Relaxed point defects in SrIr2BeB (C2/c)

Each is one defect in a periodic cell, named by the atoms that it adds and removes. Nearby atoms may have rearranged, and its site needn't be the most stable one. Unless it was free, the lattice is the bulk crystal's, which may come from another functional.

One Sr vacancy (B10Be10Ir20Sr9), relaxed in r2SCAN:
49
Lattice="0 -9.6316 0 -6.2788 4.8158 -5.6786 9.0275 0 -5.2377" pbc="T T T"
Be 2.022 -2.972 -9.563
B 2.022 0.383 -9.563
Ir 0.584 1.187 -8.323
Ir 3.626 -3.666 -8.193
Ir -1.005 3.674 -8.238
Ir 5.111 -5.965 -8.05
Ir 2.017 -1.187 -8.147
Sr 0.596 -3.655 -6.916
Be -2.491 -1.912 -6.944
B 0.522 -0.382 -6.916
Sr -2.491 1.229 -6.944
Be 0.669 2.947 -6.936
B -2.491 4.327 -6.944
B 3.633 -5.257 -6.771
Be 3.655 -1.91 -6.792
Sr 3.602 1.247 -6.833
Be 6.669 -6.726 -6.655
B 6.69 -0.442 -6.676
Sr 6.722 -3.569 -6.614
Ir -0.888 -1.158 -5.593
Ir -5.566 1.187 -5.565
Ir -3.977 3.674 -5.65
Ir 2.177 -5.969 -5.461
Ir -2.451 -3.662 -5.53
Ir 0.571 1.189 -5.461
Ir 5.213 -1.149 -5.397
Ir 6.697 -8.482 -5.254
Ir 8.307 -6.003 -5.3
Ir 3.645 -3.652 -5.344
B -3.904 -4.363 -4.221
Be -0.852 -2.916 -4.159
Sr -3.935 -1.214 -4.239
B -0.892 0.454 -4.168
Be -3.922 1.925 -4.246
Be 2.148 -7.732 -4.05
Sr -0.872 -6.015 -4.131
Sr 2.168 -1.2 -4.078
Sr 5.232 -6.03 -3.971
B 2.188 -4.362 -4.042
Be 5.218 -2.891 -3.963
B 5.2 0.453 -3.988
Ir -2.349 1.164 -2.866
Ir 3.747 -8.478 -2.68
Ir 0.726 -3.626 -2.748
Ir -0.881 -1.153 -2.748
Ir 2.184 -5.974 -2.616
Sr 0.701 -8.471 -1.293
B 0.774 -5.198 -1.293
Be 0.627 -1.869 -1.273
